Relaxed point defects in Hf3BN2 (Immm)

Each is one defect in a periodic cell, named by the atoms that it adds and removes. Nearby atoms may have rearranged, and its site needn't be the most stable one. Unless it was free, the lattice is the bulk crystal's, which may come from another functional.

Tc in place of one Hf atom (B9Hf26N18Tc), relaxed in r2SCAN:
54
Lattice="4.911 6.9056 4.9116 -4.911 6.9056 4.9116 -4.911 -6.9056 4.9116" pbc="T T T"
Hf 0 0 0.043
Hf -1.63 -2.277 1.655
Hf -1.63 2.277 1.655
N -3.252 -2.294 3.28
N -3.252 2.294 3.28
N 0 2.313 3.322
Tc 0 0 3.522
B -4.911 -4.608 4.919
B -1.601 0 4.899
Hf -1.612 2.298 4.894
Hf 1.612 2.298 4.894
B -4.911 4.608 4.919
B -1.639 4.603 4.909
B 1.639 4.603 4.909
N -3.281 -2.318 6.539
Hf -3.241 0 6.51
N -3.281 2.318 6.539
N 0 2.293 6.521
N -3.237 6.906 6.516
N 0 6.906 6.538
N 3.237 6.906 6.516
Hf 0 0 6.595
Hf -3.281 4.629 6.567
Hf 0 4.614 6.566
Hf -3.281 9.182 6.567
Hf 0 9.197 6.566
Hf -1.644 6.906 8.15
Hf 1.644 6.906 8.15
Hf -4.911 -2.28 8.155
Hf -1.643 -2.3 8.168
N -8.188 0 8.207
N -4.911 0 8.19
N -1.634 0 8.207
Hf -4.911 2.28 8.155
Hf -1.643 2.3 8.168
N -4.911 4.593 8.233
N -1.659 4.612 8.191
N -1.659 9.199 8.191
Hf -6.55 0 9.806
Hf -3.272 0 9.806
B -6.55 2.303 9.82
B -3.272 2.303 9.82
Hf -6.523 4.608 9.806
Hf -3.299 4.608 9.806
Hf 0 4.602 9.822
B -3.31 6.906 9.811
B 0 6.906 9.8
Hf 0 9.209 9.822
N -4.911 4.613 11.432
Hf -1.67 6.906 11.422
N -1.63 4.588 11.45
N -1.63 9.223 11.45
Hf -3.268 4.606 13.08
Hf -3.268 9.205 13.08

Tc in place of one B atom (B8Hf27N18Tc), relaxed in r2SCAN:
54
Lattice="4.911 6.9056 4.9116 -4.911 6.9056 4.9116 -4.911 -6.9056 4.9116" pbc="T T T"
Hf -0.002 0.001 0.002
Hf -1.637 -2.286 1.669
N -1.607 0.003 1.674
Hf -1.635 2.294 1.668
Hf -3.272 -4.574 3.277
N -3.289 -2.294 3.301
N -3.292 2.297 3.3
N -0.006 2.313 3.285
Hf -3.28 4.571 3.282
Hf 0.011 4.59 3.271
Hf -1.671 -2.295 4.913
B -1.654 0.002 4.913
Hf -1.68 2.3 4.913
Hf 1.557 2.413 4.913
B -1.641 4.596 4.913
B 1.649 4.629 4.913
Hf -1.629 6.908 4.913
Hf -3.272 -4.574 6.549
N -3.289 -2.294 6.526
N -3.292 2.297 6.526
N -0.006 2.313 6.542
Hf -3.28 4.571 6.545
N -3.306 6.906 6.48
N 0.094 6.909 6.478
N -6.538 -2.344 6.617
Hf -3.291 0.004 6.56
N -6.545 2.344 6.615
Hf 0.011 4.59 6.555
Hf -6.464 -0.021 6.924
Hf -1.553 6.885 7.814
N -1.627 4.561 8.121
N -1.633 9.25 8.123
Hf -1.637 -2.286 8.157
N -1.607 0.003 8.152
Hf -4.902 2.321 8.181
Hf -1.635 2.294 8.159
N -4.911 4.602 8.198
Hf -4.907 6.909 8.192
Hf 1.62 6.909 8.178
N -8.217 0 8.258
N -4.817 0.004 8.26
Hf -3.255 0.007 9.825
B -6.55 2.314 9.825
B -3.262 2.297 9.825
B -0.014 2.316 9.825
Hf -3.33 4.528 9.825
Hf -0.076 4.618 9.825
Tc -2.742 6.942 9.825
B -0.193 6.904 9.825
Hf -0.099 9.19 9.825
B -0.019 11.497 9.825
Hf -4.901 2.321 11.468
N -4.912 4.602 11.452
Hf -4.907 6.908 11.458

Tc in place of one N atom (B9Hf27N17Tc), relaxed in r2SCAN:
54
Lattice="4.911 6.9056 4.9116 -4.911 6.9056 4.9116 -4.911 -6.9056 4.9116" pbc="T T T"
N -1.729 0.003 1.729
Hf -1.67 2.368 1.704
Hf 1.641 2.447 1.789
Hf -0.013 0.003 3.24
N -3.269 -2.325 3.329
Hf -3.269 0.002 3.28
N -3.269 2.33 3.329
N -0.02 2.324 3.309
Hf 0.013 4.594 3.28
Hf -4.899 -2.324 4.913
B -1.596 0.003 4.89
Hf -4.899 2.329 4.913
Hf -1.64 2.329 4.913
B 1.642 4.594 4.941
Hf 1.642 6.908 4.935
B -4.9 -4.663 4.98
B -4.901 4.668 4.98
B -1.638 4.668 4.98
Tc -3.269 6.909 5.501
N -3.269 -2.278 6.544
Hf -6.533 0.003 6.54
Hf -3.269 0.003 6.524
Hf -0.006 0.003 6.54
N -3.269 2.283 6.544
N -6.551 -2.287 6.573
N -6.551 2.292 6.573
N 0.012 2.292 6.573
Hf -6.581 4.543 6.616
Hf 0.043 4.542 6.616
N 0.101 6.908 6.641
Hf 0.043 9.274 6.616
Hf -3.269 4.464 6.7
N -4.8 0.002 8.062
N -1.738 0.003 8.062
Hf -8.18 -2.182 8.239
Hf -8.181 2.188 8.239
Hf -4.898 2.317 8.192
Hf -1.64 2.317 8.192
N -4.931 4.587 8.22
N -1.608 4.587 8.22
Hf -1.615 6.908 8.152
N -1.608 9.229 8.22
Hf -1.64 11.5 8.192
Hf -5.976 0.002 9.801
Hf -0.561 0.002 9.8
Hf -6.551 4.582 9.825
B -3.269 6.908 9.813
B -0.032 6.908 9.801
B -6.55 2.242 9.892
B -3.269 2.317 9.852
Hf -3.269 4.615 9.851
Hf -3.269 9.201 9.851
N -4.898 4.619 11.484
N -3.27 6.908 13.053
